Relaxed structures from a DFT study of S at the coincidence interface of Mo(110) with Ti-terminated TiN(111)

They can include metastable forms and reference structures, such as a clean host or a free molecule. Learned potentials proposed many of the starting structures, and made any amorphous part.

A periodic cell (Mo84N39STi52), relaxed in r2SCAN with the first 40 atoms held:
176
Lattice="7.2762 2.5725 0 -1.819 12.8626 0 1.4082 1.3979 23.1221" pbc="T T T"
N 3.259 3.461 18.85
N 6.189 3.461 18.849
N 0.016 13.747 18.849
N 1.681 6.017 18.855
N 4.643 6.024 18.851
N 7.595 6.029 18.851
N 3.031 8.578 18.867
N 5.992 8.583 18.862
N 7.358 11.148 18.868
N 1.496 11.155 18.86
N 4.421 11.15 18.865
N 2.935 13.741 18.851
N 5.852 13.734 18.855
Ti 1.846 2.611 20.042
Ti 4.768 2.605 20.049
Ti 3.209 5.189 20.025
Ti 6.176 5.189 20.032
Ti 1.546 7.737 20.031
Ti 4.521 7.745 20.024
Ti 7.502 7.755 20.022
Ti 2.92 10.304 20.05
Ti 5.861 10.306 20.041
Ti -0.001 10.304 20.053
Ti 1.472 12.885 20.053
Ti 4.369 12.88 20.054
Ti 5.852 15.462 20.052
Mo 3.229 3.897 22.427
Mo 5.931 3.897 22.409
Mo 2.426 6.517 22.389
Mo 5.132 6.501 22.402
Mo 7.82 6.482 22.423
Mo 1.534 9.121 22.399
Mo 4.26 9.118 22.399
Mo 6.982 9.105 22.392
Mo 0.562 11.66 22.371
Mo 3.323 11.675 22.378
Mo 6.073 11.687 22.39
Mo -0.437 14.193 22.389
Mo 2.311 14.204 22.375
Mo 5.072 14.217 22.37
Mo 0.969 1.252 1.485
Mo 0.074 3.83 1.512
Mo 2.791 3.829 1.506
Mo 5.514 3.826 1.493
Mo 1.911 6.403 1.496
Mo 4.631 6.404 1.509
Mo 0.995 8.981 1.462
Mo 3.729 8.98 1.47
Mo 6.463 8.977 1.482
Mo 0.064 11.551 1.457
Mo 2.8 11.555 1.457
Mo 5.536 11.556 1.457
Mo 1.88 14.114 1.473
Mo 4.61 14.12 1.463
Mo 1.908 2.547 3.705
Mo 4.63 2.55 3.702
Mo 0.996 5.124 3.707
Mo 3.726 5.121 3.71
Mo 6.456 5.119 3.708
Mo 0.09 7.697 3.69
Mo 2.816 7.697 3.694
Mo 5.545 7.696 3.695
Mo -0.819 10.27 3.68
Mo 1.909 10.27 3.674
Mo 4.642 10.269 3.682
Mo 0.991 12.843 3.687
Mo 3.725 12.842 3.684
Mo 5.535 15.414 3.693
Mo 1.012 1.273 5.93
Mo 0.102 3.834 5.924
Mo 2.821 3.842 5.941
Mo 5.553 3.84 5.937
Mo 1.915 6.41 5.929
Mo 4.636 6.408 5.916
Mo 1.011 8.99 5.904
Mo 3.743 8.989 5.89
Mo 6.471 8.99 5.918
Mo 0.102 11.576 5.902
Mo 2.848 11.577 5.889
Mo 5.566 11.572 5.911
Mo 1.93 14.143 5.926
Mo 4.66 14.141 5.923
Mo 1.987 10.358 8.029
Mo 5.525 7.645 8.076
Mo 0.11 7.71 8.122
Mo 2.816 7.705 8.129
Mo -0.756 10.304 8.121
Mo 4.688 10.283 8.117
Mo 1.047 12.889 8.135
Mo 3.786 12.886 8.133
Mo 1.931 2.556 8.164
Mo 4.669 2.564 8.167
Mo 0.985 5.116 8.153
Mo 3.724 5.109 8.162
Mo 6.464 5.106 8.16
Mo 5.583 15.434 8.153
Mo 1.29 9.382 10.223
Mo 1.894 6.357 10.346
Mo 6.246 8.661 10.298
Mo 3.758 8.993 10.346
Mo 5.576 11.63 10.313
Mo 0.199 11.697 10.344
Mo 2.941 11.688 10.339
Mo 1.069 1.289 10.398
Mo 2.807 3.818 10.392
Mo 5.572 3.83 10.398
Mo 4.588 6.316 10.37
Mo 7.353 6.321 10.381
Mo 2.017 14.182 10.391
Mo 4.768 14.189 10.376
S 0.132 7.779 11.217
Ti 1.806 2.611 12.729
Ti 4.71 2.6 12.729
Ti 3.255 5.181 12.733
Ti 6.178 5.177 12.726
Ti 0.013 10.282 12.746
Ti 1.427 12.888 12.731
Ti 4.348 12.874 12.746
Ti 5.79 15.457 12.73
Ti 0.317 5.192 12.753
Ti 4.639 7.735 12.77
Ti 2.991 10.309 12.773
Ti 1.71 7.766 12.874
Ti 5.898 10.285 12.903
N 3.251 1.739 13.926
N 1.762 4.33 13.919
N 4.689 4.323 13.918
N 7.61 4.317 13.922
N 3.172 6.88 13.947
N 6.107 6.899 13.92
N 0.002 12.01 13.92
N 2.931 12.027 13.941
N 4.356 14.596 13.931
N 0.203 6.883 13.989
N 4.477 9.436 13.981
N 1.544 9.477 13.956
N 5.877 12.029 13.959
Ti 3.218 3.457 15.128
Ti 6.145 3.454 15.126
Ti 4.633 6.031 15.139
Ti 7.564 6.033 15.129
Ti 1.497 11.17 15.134
Ti -0.027 13.743 15.123
Ti 2.901 13.742 15.126
Ti 5.835 13.735 15.13
Ti 1.694 6.026 15.167
Ti 0.118 8.602 15.179
Ti 3.07 8.606 15.17
Ti 6.013 8.596 15.179
Ti 4.437 11.175 15.158
N 1.787 2.594 16.385
N 4.716 2.597 16.388
N 3.194 5.163 16.392
N 6.134 5.165 16.387
N 1.617 7.736 16.415
N 4.571 7.731 16.408
N 7.522 7.733 16.396
N 0.056 10.317 16.409
N 2.991 10.313 16.415
N 5.94 10.31 16.418
N 1.471 12.887 16.396
N 4.398 12.888 16.404
N 5.822 15.458 16.39
Ti 1.746 4.306 17.652
Ti 4.69 4.311 17.652
Ti 7.63 4.311 17.655
Ti 3.121 6.871 17.652
Ti 6.074 6.873 17.652
Ti 1.555 9.439 17.661
Ti 4.497 9.438 17.659
Ti 7.444 9.438 17.659
Ti 0.043 12.023 17.654
Ti 2.969 12.02 17.656
Ti 5.899 12.014 17.66
Ti 1.467 14.602 17.656
Ti 4.394 14.6 17.655

A periodic cell (Mo83N39STi52), relaxed in r2SCAN with the first 40 atoms held:
175
Lattice="7.2762 2.5725 0 -1.819 12.8626 0 1.4082 1.3979 23.1221" pbc="T T T"
N 3.259 3.461 18.85
N 6.189 3.461 18.849
N 0.016 13.747 18.849
N 1.681 6.017 18.855
N 4.643 6.024 18.851
N 7.595 6.029 18.851
N 3.031 8.578 18.867
N 5.992 8.583 18.862
N 7.358 11.148 18.868
N 1.496 11.155 18.86
N 4.421 11.15 18.865
N 2.935 13.741 18.851
N 5.852 13.734 18.855
Ti 1.846 2.611 20.042
Ti 4.768 2.605 20.049
Ti 3.209 5.189 20.025
Ti 6.176 5.189 20.032
Ti 1.546 7.737 20.031
Ti 4.521 7.745 20.024
Ti 7.502 7.755 20.022
Ti 2.92 10.304 20.05
Ti 5.861 10.306 20.041
Ti -0.001 10.304 20.053
Ti 1.472 12.885 20.053
Ti 4.369 12.88 20.054
Ti 5.852 15.462 20.052
Mo 3.229 3.897 22.427
Mo 5.931 3.897 22.409
Mo 2.426 6.517 22.389
Mo 5.132 6.501 22.402
Mo 7.82 6.482 22.423
Mo 1.534 9.121 22.399
Mo 4.26 9.118 22.399
Mo 6.982 9.105 22.392
Mo 0.562 11.66 22.371
Mo 3.323 11.675 22.378
Mo 6.073 11.687 22.39
Mo -0.437 14.193 22.389
Mo 2.311 14.204 22.375
Mo 5.072 14.217 22.37
Mo 0.943 1.238 1.493
Mo 0.048 3.817 1.527
Mo 2.771 3.812 1.525
Mo 5.491 3.815 1.502
Mo 1.886 6.389 1.511
Mo 4.607 6.39 1.524
Mo 0.967 8.971 1.479
Mo 3.707 8.964 1.482
Mo 6.436 8.963 1.495
Mo 0.043 11.538 1.471
Mo 2.777 11.54 1.464
Mo 5.511 11.54 1.465
Mo 1.853 14.099 1.489
Mo 4.585 14.106 1.482
Mo 1.862 2.526 3.724
Mo 4.581 2.516 3.74
Mo 0.954 5.101 3.729
Mo 3.686 5.096 3.734
Mo 6.415 5.09 3.736
Mo 0.044 7.677 3.715
Mo 2.772 7.674 3.717
Mo 5.502 7.674 3.725
Mo 1.869 10.243 3.693
Mo -0.861 10.255 3.716
Mo 4.593 10.256 3.712
Mo 0.948 12.818 3.705
Mo 3.68 12.821 3.7
Mo 5.488 15.387 3.706
Mo 0.947 1.231 5.937
Mo 0.943 8.965 5.938
Mo 3.682 8.954 5.938
Mo 0.028 11.522 5.913
Mo 2.753 11.524 5.917
Mo 5.484 11.529 5.932
Mo 4.584 14.102 5.949
Mo 0.041 3.813 5.965
Mo 2.772 3.804 5.971
Mo 5.5 3.821 5.958
Mo 1.86 6.386 5.953
Mo 4.584 6.389 5.962
Mo 6.412 8.954 5.952
Mo 1.858 14.099 5.958
Mo 0.014 7.676 8.147
Mo -0.881 10.23 8.123
Mo 1.858 10.259 8.129
Mo 4.569 10.261 8.133
Mo 1.875 2.505 8.197
Mo 4.641 2.564 8.182
Mo 0.944 5.098 8.188
Mo 3.674 5.095 8.193
Mo 6.417 5.09 8.194
Mo 2.739 7.691 8.158
Mo 5.478 7.671 8.174
Mo 3.667 12.832 8.165
Mo 5.524 15.402 8.172
S 1.071 13.005 8.471
Mo 0.101 11.605 10.315
Mo 0.986 1.277 10.423
Mo 2.763 3.811 10.405
Mo 5.524 3.828 10.423
Mo 1.787 6.355 10.377
Mo 4.521 6.363 10.381
Mo 7.274 6.374 10.398
Mo 3.614 8.942 10.39
Mo 6.336 8.931 10.378
Mo 0.882 8.969 10.375
Mo 2.79 11.52 10.368
Mo 5.479 11.55 10.382
Mo 4.689 14.144 10.374
Mo 1.972 14.157 10.419
Ti 1.815 2.599 12.726
Ti 4.712 2.596 12.739
Ti 0.357 5.177 12.731
Ti 3.284 5.177 12.726
Ti 6.197 5.169 12.717
Ti 1.724 7.749 12.746
Ti 4.689 7.749 12.738
Ti 0.058 10.299 12.737
Ti 3.048 10.306 12.747
Ti 1.421 12.883 12.73
Ti 4.365 12.871 12.743
Ti 5.788 15.45 12.725
Ti 6.025 10.311 12.759
N 3.262 1.737 13.932
N 1.784 4.327 13.917
N 4.705 4.324 13.924
N 7.623 4.312 13.929
N 0.242 6.905 13.909
N 3.191 6.907 13.907
N 6.132 6.904 13.911
N 1.589 9.468 13.917
N 4.554 9.471 13.915
N 0.016 12.021 13.924
N 2.952 12.027 13.925
N 5.905 12.032 13.925
N 4.366 14.593 13.933
Ti 3.226 3.464 15.13
Ti 6.156 3.459 15.129
Ti 1.711 6.045 15.13
Ti 4.646 6.043 15.127
Ti 7.576 6.04 15.127
Ti 0.147 8.609 15.134
Ti 3.1 8.614 15.132
Ti 6.046 8.619 15.133
Ti 1.525 11.169 15.127
Ti 4.472 11.175 15.134
Ti -0.012 13.743 15.127
Ti 2.918 13.739 15.126
Ti 5.856 13.74 15.126
N 1.795 2.599 16.385
N 4.724 2.597 16.388
N 3.203 5.171 16.382
N 6.14 5.171 16.381
N 1.636 7.743 16.387
N 4.587 7.742 16.384
N 7.535 7.742 16.381
N 0.072 10.313 16.395
N 3.015 10.313 16.395
N 5.963 10.314 16.392
N 1.481 12.884 16.394
N 4.412 12.884 16.396
N 5.83 15.457 16.391
Ti 1.75 4.312 17.647
Ti 3.124 6.875 17.641
Ti 6.076 6.879 17.642
Ti 1.565 9.438 17.646
Ti 4.505 9.438 17.644
Ti 7.451 9.441 17.643
Ti 2.976 12.016 17.65
Ti 5.907 12.012 17.648
Ti 4.695 4.314 17.651
Ti 7.634 4.314 17.653
Ti 0.049 12.02 17.651
Ti 1.472 14.603 17.655
Ti 4.4 14.598 17.654

A periodic cell (Mo84N39STi52), relaxed in r2SCAN with the first 40 atoms held:
176
Lattice="7.2762 2.5725 0 -1.819 12.8626 0 1.4082 1.3979 23.1221" pbc="T T T"
N 3.259 3.461 18.85
N 6.189 3.461 18.849
N 0.016 13.747 18.849
N 1.681 6.017 18.855
N 4.643 6.024 18.851
N 7.595 6.029 18.851
N 3.031 8.578 18.867
N 5.992 8.583 18.862
N 7.358 11.148 18.868
N 1.496 11.155 18.86
N 4.421 11.15 18.865
N 2.935 13.741 18.851
N 5.852 13.734 18.855
Ti 1.846 2.611 20.042
Ti 4.768 2.605 20.049
Ti 3.209 5.189 20.025
Ti 6.176 5.189 20.032
Ti 1.546 7.737 20.031
Ti 4.521 7.745 20.024
Ti 7.502 7.755 20.022
Ti 2.92 10.304 20.05
Ti 5.861 10.306 20.041
Ti -0.001 10.304 20.053
Ti 1.472 12.885 20.053
Ti 4.369 12.88 20.054
Ti 5.852 15.462 20.052
Mo 3.229 3.897 22.427
Mo 5.931 3.897 22.409
Mo 2.426 6.517 22.389
Mo 5.132 6.501 22.402
Mo 7.82 6.482 22.423
Mo 1.534 9.121 22.399
Mo 4.26 9.118 22.399
Mo 6.982 9.105 22.392
Mo 0.562 11.66 22.371
Mo 3.323 11.675 22.378
Mo 6.073 11.687 22.39
Mo -0.437 14.193 22.389
Mo 2.311 14.204 22.375
Mo 5.072 14.217 22.37
Mo 0.936 1.243 1.483
Mo 0.036 3.823 1.512
Mo 2.757 3.821 1.507
Mo 5.483 3.818 1.493
Mo 1.878 6.395 1.497
Mo 4.595 6.395 1.509
Mo 0.965 8.974 1.463
Mo 3.697 8.97 1.47
Mo 6.428 8.968 1.483
Mo 0.035 11.542 1.455
Mo 2.769 11.545 1.455
Mo 5.505 11.547 1.458
Mo 1.846 14.106 1.472
Mo 4.578 14.11 1.463
Mo 1.843 2.538 3.702
Mo 4.57 2.538 3.697
Mo 0.935 5.11 3.706
Mo 3.667 5.109 3.708
Mo 6.395 5.109 3.709
Mo 0.031 7.683 3.686
Mo 2.753 7.684 3.699
Mo 5.479 7.684 3.705
Mo -0.878 10.255 3.677
Mo 1.851 10.256 3.683
Mo 4.577 10.256 3.684
Mo 0.935 12.829 3.686
Mo 3.663 12.829 3.674
Mo 5.48 15.401 3.692
Mo 0.93 1.26 5.93
Mo 0.003 3.823 5.935
Mo 2.739 3.828 5.933
Mo 5.473 3.835 5.933
Mo 1.832 6.389 5.919
Mo 4.549 6.397 5.937
Mo 0.921 8.971 5.908
Mo 3.643 8.964 5.923
Mo 6.364 8.96 5.906
Mo 2.74 11.543 5.906
Mo 5.467 11.544 5.886
Mo 0.018 11.552 5.913
Mo 1.835 14.129 5.91
Mo 4.577 14.126 5.9
Mo 4.57 2.571 8.148
Mo -0.055 7.62 8.054
Mo 2.681 7.667 8.147
Mo -0.886 10.257 8.114
Mo 1.815 10.259 8.117
Mo 4.513 10.253 8.123
Mo 0.946 12.859 8.123
Mo 3.688 12.902 8.052
Mo 5.48 15.436 8.138
Mo 1.826 2.546 8.158
Mo 0.885 5.082 8.153
Mo 3.628 5.104 8.165
Mo 6.366 5.111 8.17
Mo 5.416 7.661 8.156
Mo 2.934 11.883 10.243
Mo 0.602 8.591 10.287
Mo -0.006 11.638 10.271
Mo 5.405 11.557 10.336
Mo 0.972 1.298 10.386
Mo 2.72 3.822 10.397
Mo 5.49 3.851 10.396
Mo 1.745 6.278 10.373
Mo 4.463 6.354 10.386
Mo 7.222 6.363 10.391
Mo 3.558 8.928 10.367
Mo 6.247 8.85 10.367
Mo 1.882 14.226 10.364
Mo 4.636 14.22 10.357
S 1.705 10.299 11.219
Ti 1.812 2.594 12.726
Ti 4.715 2.596 12.729
Ti 0.357 5.174 12.729
Ti 3.277 5.18 12.733
Ti 6.187 5.171 12.727
Ti 4.693 7.747 12.747
Ti 1.458 12.853 12.735
Ti 5.801 15.446 12.73
Ti 1.744 7.761 12.768
Ti 0.057 10.277 12.84
Ti 6.054 10.301 12.768
Ti 4.401 12.878 12.775
Ti 3.145 10.332 12.938
N 3.269 1.72 13.918
N 1.784 4.319 13.916
N 4.704 4.314 13.922
N 7.626 4.308 13.925
N 0.261 6.894 13.918
N 3.2 6.898 13.921
N 6.135 6.895 13.915
N 0.036 12.019 13.942
N 4.375 14.598 13.94
N 1.625 9.448 13.998
N 4.606 9.437 13.968
N 5.909 12.012 13.967
N 2.972 12.052 13.976
Ti 3.231 3.455 15.125
Ti 6.159 3.454 15.126
Ti 1.717 6.031 15.135
Ti 4.652 6.03 15.133
Ti 7.584 6.028 15.128
Ti 6.06 8.604 15.145
Ti -0.008 13.735 15.122
Ti 2.927 13.741 15.136
Ti 5.866 13.743 15.142
Ti 0.156 8.596 15.168
Ti 3.119 8.586 15.185
Ti 1.535 11.171 15.173
Ti 4.497 11.174 15.181
N 1.799 2.594 16.384
N 4.726 2.599 16.392
N 3.207 5.162 16.385
N 6.144 5.166 16.384
N 1.643 7.732 16.402
N 4.601 7.73 16.399
N 7.547 7.731 16.39
N 0.076 10.31 16.415
N 3.024 10.31 16.423
N 5.977 10.303 16.414
N 1.484 12.89 16.405
N 4.416 12.89 16.413
N 5.834 15.46 16.395
Ti 3.128 6.868 17.649
Ti 6.079 6.875 17.645
Ti 1.753 4.306 17.65
Ti 4.696 4.311 17.652
Ti 7.635 4.313 17.654
Ti 1.568 9.436 17.662
Ti 4.511 9.436 17.657
Ti 7.457 9.436 17.651
Ti 0.051 12.022 17.659
Ti 2.978 12.018 17.664
Ti 5.91 12.014 17.66
Ti 1.471 14.604 17.656
Ti 4.402 14.601 17.658

A slab (Mo84N39STi52, net moment 7.4 μB), relaxed in r2SCAN with the first 40 atoms held:
176
Lattice="7.2762 2.5725 0 -1.819 12.8626 0 0 0 33.65" pbc="T T F"
N 1.835 0.884 12.577
N 0.319 3.456 12.578
N 3.259 3.461 12.578
N 6.189 3.461 12.577
N 1.681 6.017 12.583
N 4.643 6.024 12.578
N 0.082 8.575 12.595
N 3.031 8.578 12.595
N 5.992 8.583 12.59
N -1.424 11.161 12.583
N 1.496 11.155 12.588
N 4.421 11.15 12.592
N 2.935 13.741 12.579
Ti 1.846 2.611 13.77
Ti 4.768 2.605 13.777
Ti 0.226 5.182 13.75
Ti 3.209 5.189 13.752
Ti 6.176 5.189 13.76
Ti 1.546 7.737 13.759
Ti 4.521 7.745 13.751
Ti -0.001 10.304 13.781
Ti 2.92 10.304 13.777
Ti 5.861 10.306 13.769
Ti -1.424 12.889 13.78
Ti 1.472 12.885 13.781
Ti 4.369 12.88 13.781
Mo 1.382 1.33 16.116
Mo 5.931 3.897 16.137
Mo -0.294 6.532 16.12
Mo 2.426 6.517 16.117
Mo 5.132 6.501 16.129
Mo -1.203 9.114 16.118
Mo 1.534 9.121 16.127
Mo 4.26 9.118 16.127
Mo 0.562 11.66 16.099
Mo 3.323 11.675 16.106
Mo 2.311 14.204 16.103
Mo 5.072 14.217 16.098
Mo 0.544 3.909 16.151
Mo 3.229 3.897 16.155
S 4.519 11.189 4.758
Ti 1.792 2.601 6.5
Ti 4.73 2.601 6.505
Ti 0.249 5.177 6.502
Ti 3.196 5.175 6.5
Ti 6.128 5.176 6.504
Ti 4.592 7.725 6.503
Ti 1.645 7.753 6.511
Ti 0.126 10.333 6.511
Ti 3.05 10.332 6.483
Ti 5.976 10.329 6.483
Ti -1.427 12.896 6.506
Ti 1.492 12.907 6.508
Ti 4.446 12.887 6.484
N 0.339 1.747 7.64
N 3.278 1.745 7.643
N 1.742 4.318 7.635
N 4.681 4.317 7.64
N 0.213 6.877 7.641
N 3.136 6.888 7.639
N 6.079 6.889 7.64
N 1.575 9.449 7.643
N 4.53 9.457 7.62
N 0.055 12.032 7.647
N 2.99 12.034 7.625
N 5.932 12.033 7.628
N 4.395 14.627 7.641
Ti 4.472 11.17 8.847
Ti 1.824 0.884 8.858
Ti 0.289 3.462 8.854
Ti 3.228 3.456 8.855
Ti 6.164 3.458 8.856
Ti 1.685 6.026 8.853
Ti 4.626 6.032 8.856
Ti 0.135 8.593 8.855
Ti 3.074 8.603 8.853
Ti 6.018 8.601 8.852
Ti -1.405 11.173 8.855
Ti 1.54 11.166 8.859
Ti 2.945 13.747 8.856
N 1.789 2.601 10.117
N 4.723 2.599 10.117
N 0.241 5.168 10.115
N 3.186 5.169 10.116
N 6.128 5.171 10.116
N 1.626 7.738 10.117
N 4.571 7.741 10.116
N 0.078 10.31 10.12
N 3.018 10.31 10.12
N 5.956 10.31 10.119
N -1.441 12.888 10.119
N 1.492 12.886 10.12
N 4.422 12.884 10.119
Ti 0.355 1.743 11.387
Ti 3.29 1.74 11.386
Ti 1.745 4.31 11.382
Ti 4.69 4.314 11.383
Ti 0.168 6.868 11.376
Ti 3.118 6.875 11.375
Ti 6.07 6.879 11.377
Ti 1.561 9.44 11.379
Ti 4.5 9.439 11.376
Ti 0.051 12.023 11.382
Ti 2.977 12.019 11.38
Ti 5.905 12.015 11.378
Ti 4.4 14.6 11.385
Mo 2.362 2.641 18.341
Mo 5.093 2.641 18.331
Mo 0.579 7.797 18.343
Mo -0.346 10.374 18.319
Mo 2.39 10.374 18.323
Mo 5.124 10.371 18.331
Mo -1.272 12.935 18.322
Mo 1.461 12.94 18.317
Mo 4.195 12.944 18.316
Mo -0.367 2.645 18.351
Mo 1.465 5.224 18.371
Mo 4.184 5.221 18.363
Mo 3.304 7.796 18.357
Mo 6.023 7.797 18.369
Mo 1.463 1.359 20.56
Mo 0.561 3.932 20.572
Mo 3.287 3.93 20.569
Mo 6.012 3.931 20.565
Mo -0.352 6.513 20.569
Mo 2.378 6.511 20.572
Mo 5.108 6.507 20.573
Mo -1.256 9.084 20.556
Mo 1.471 9.085 20.56
Mo 4.197 9.086 20.565
Mo 0.561 11.653 20.552
Mo 3.291 11.654 20.553
Mo 2.374 14.223 20.556
Mo 5.105 14.224 20.553
Mo -0.35 2.649 22.801
Mo 2.38 2.649 22.799
Mo 5.108 2.648 22.796
Mo 1.469 5.223 22.801
Mo 4.198 5.223 22.802
Mo 0.559 7.796 22.798
Mo 3.288 7.796 22.799
Mo 6.017 7.796 22.8
Mo -0.351 10.368 22.791
Mo 2.378 10.368 22.793
Mo 5.107 10.369 22.796
Mo -1.259 12.938 22.794
Mo 1.469 12.938 22.792
Mo 4.197 12.939 22.791
Mo 1.47 1.362 25.035
Mo 0.561 3.935 25.04
Mo 3.29 3.934 25.039
Mo 6.019 3.934 25.037
Mo -0.352 6.51 25.04
Mo 2.378 6.509 25.041
Mo 5.107 6.508 25.041
Mo -1.261 9.083 25.035
Mo 1.467 9.084 25.036
Mo 4.195 9.084 25.038
Mo 0.559 11.655 25.032
Mo 3.287 11.655 25.033
Mo 2.379 14.225 25.034
Mo 5.108 14.226 25.032
Mo -0.346 2.65 27.162
Mo 2.382 2.649 27.163
Mo 5.11 2.649 27.162
Mo 1.471 5.223 27.163
Mo 4.2 5.223 27.163
Mo 0.556 7.796 27.162
Mo 3.286 7.796 27.162
Mo 6.016 7.796 27.162
Mo -0.353 10.368 27.161
Mo 2.375 10.369 27.161
Mo 5.103 10.369 27.162
Mo -1.257 12.939 27.161
Mo 1.469 12.939 27.161
Mo 4.196 12.94 27.16

A slab (Mo84N39STi52, net moment 7.8 μB), relaxed in r2SCAN with the first 40 atoms held:
176
Lattice="7.2762 2.5725 0 -1.819 12.8626 0 0 0 33.65" pbc="T T F"
N 1.835 0.884 12.577
N 0.319 3.456 12.578
N 3.259 3.461 12.578
N 6.189 3.461 12.577
N 1.681 6.017 12.583
N 4.643 6.024 12.578
N 0.082 8.575 12.595
N 3.031 8.578 12.595
N 5.992 8.583 12.59
N -1.424 11.161 12.583
N 1.496 11.155 12.588
N 4.421 11.15 12.592
N 2.935 13.741 12.579
Ti 1.846 2.611 13.77
Ti 4.768 2.605 13.777
Ti 0.226 5.182 13.75
Ti 3.209 5.189 13.752
Ti 6.176 5.189 13.76
Ti 1.546 7.737 13.759
Ti 4.521 7.745 13.751
Ti -0.001 10.304 13.781
Ti 2.92 10.304 13.777
Ti 5.861 10.306 13.769
Ti -1.424 12.889 13.78
Ti 1.472 12.885 13.781
Ti 4.369 12.88 13.781
Mo 1.382 1.33 16.116
Mo 5.931 3.897 16.137
Mo -0.294 6.532 16.12
Mo 2.426 6.517 16.117
Mo 5.132 6.501 16.129
Mo -1.203 9.114 16.118
Mo 1.534 9.121 16.127
Mo 4.26 9.118 16.127
Mo 0.562 11.66 16.099
Mo 3.323 11.675 16.106
Mo 2.311 14.204 16.103
Mo 5.072 14.217 16.098
Mo 0.544 3.909 16.151
Mo 3.229 3.897 16.155
S 1.558 9.453 4.738
Ti 1.794 2.61 6.502
Ti 4.735 2.608 6.501
Ti 0.259 5.182 6.501
Ti 3.193 5.183 6.503
Ti 6.135 5.172 6.498
Ti 4.601 7.732 6.502
Ti 1.646 7.766 6.476
Ti 0.114 10.313 6.48
Ti 3.02 10.313 6.473
Ti 5.96 10.315 6.506
Ti -1.421 12.892 6.503
Ti 1.503 12.914 6.506
Ti 4.445 12.889 6.505
N 0.343 1.745 7.636
N 3.279 1.748 7.637
N 1.743 4.32 7.637
N 4.681 4.319 7.636
N 0.188 6.891 7.629
N 3.144 6.891 7.635
N 6.081 6.889 7.632
N 4.53 9.451 7.629
N 0.059 12.038 7.639
N 2.985 12.037 7.633
N 5.925 12.024 7.638
N 4.397 14.604 7.638
N 1.591 9.458 7.693
Ti 1.681 6.037 8.848
Ti 4.463 11.165 8.848
Ti 1.825 0.887 8.856
Ti 0.289 3.46 8.852
Ti 3.23 3.459 8.854
Ti 6.167 3.457 8.855
Ti 4.627 6.03 8.852
Ti 0.123 8.589 8.86
Ti 3.088 8.592 8.858
Ti 6.018 8.598 8.85
Ti -1.397 11.166 8.852
Ti 1.534 11.183 8.86
Ti 2.941 13.747 8.855
N 1.788 2.601 10.115
N 4.724 2.601 10.117
N 0.243 5.169 10.114
N 3.186 5.17 10.113
N 6.129 5.17 10.114
N 1.625 7.739 10.117
N 4.573 7.737 10.117
N 0.079 10.31 10.12
N 3.015 10.31 10.122
N 5.954 10.309 10.12
N -1.44 12.887 10.117
N 1.491 12.889 10.12
N 4.422 12.884 10.119
Ti 0.354 1.743 11.387
Ti 3.289 1.74 11.386
Ti 1.744 4.31 11.38
Ti 4.691 4.313 11.384
Ti 0.17 6.867 11.378
Ti 3.117 6.872 11.376
Ti 6.069 6.879 11.376
Ti 1.561 9.44 11.378
Ti 4.501 9.441 11.379
Ti 0.049 12.023 11.384
Ti 2.978 12.019 11.382
Ti 5.904 12.017 11.381
Ti 4.399 14.601 11.384
Mo 2.362 2.641 18.342
Mo 5.093 2.642 18.331
Mo 0.579 7.797 18.343
Mo -0.346 10.374 18.319
Mo 2.39 10.374 18.323
Mo 5.124 10.372 18.331
Mo -1.271 12.935 18.322
Mo 1.461 12.94 18.317
Mo 4.195 12.944 18.316
Mo -0.367 2.645 18.351
Mo 1.465 5.224 18.371
Mo 4.184 5.222 18.363
Mo 3.304 7.797 18.357
Mo 6.024 7.797 18.369
Mo 1.463 1.36 20.56
Mo 0.561 3.932 20.572
Mo 3.287 3.931 20.569
Mo 6.012 3.931 20.565
Mo -0.352 6.513 20.569
Mo 2.378 6.511 20.572
Mo 5.109 6.508 20.573
Mo -1.256 9.084 20.556
Mo 1.471 9.086 20.56
Mo 4.197 9.086 20.565
Mo 0.561 11.653 20.552
Mo 3.292 11.655 20.553
Mo 2.374 14.223 20.556
Mo 5.105 14.224 20.553
Mo -0.349 2.65 22.802
Mo 2.38 2.649 22.799
Mo 5.109 2.649 22.796
Mo 1.47 5.224 22.801
Mo 4.198 5.223 22.802
Mo 0.56 7.797 22.798
Mo 3.288 7.797 22.799
Mo 6.017 7.797 22.8
Mo -0.351 10.368 22.791
Mo 2.378 10.369 22.793
Mo 5.107 10.369 22.796
Mo -1.259 12.939 22.794
Mo 1.469 12.939 22.792
Mo 4.197 12.94 22.791
Mo 1.471 1.362 25.035
Mo 0.561 3.935 25.04
Mo 3.29 3.934 25.039
Mo 6.019 3.934 25.037
Mo -0.351 6.511 25.04
Mo 2.378 6.51 25.041
Mo 5.107 6.509 25.041
Mo -1.261 9.084 25.034
Mo 1.467 9.084 25.036
Mo 4.196 9.084 25.038
Mo 0.56 11.655 25.032
Mo 3.288 11.656 25.033
Mo 2.38 14.225 25.034
Mo 5.108 14.226 25.033
Mo 2.383 2.65 27.163
Mo 5.111 2.649 27.162
Mo -0.346 2.651 27.162
Mo 1.471 5.224 27.163
Mo 4.201 5.224 27.163
Mo 0.557 7.797 27.162
Mo 3.286 7.797 27.162
Mo 6.016 7.797 27.162
Mo -0.353 10.369 27.161
Mo 2.375 10.369 27.161
Mo 5.104 10.369 27.162
Mo -1.257 12.94 27.161
Mo 1.47 12.94 27.161
Mo 4.197 12.94 27.16
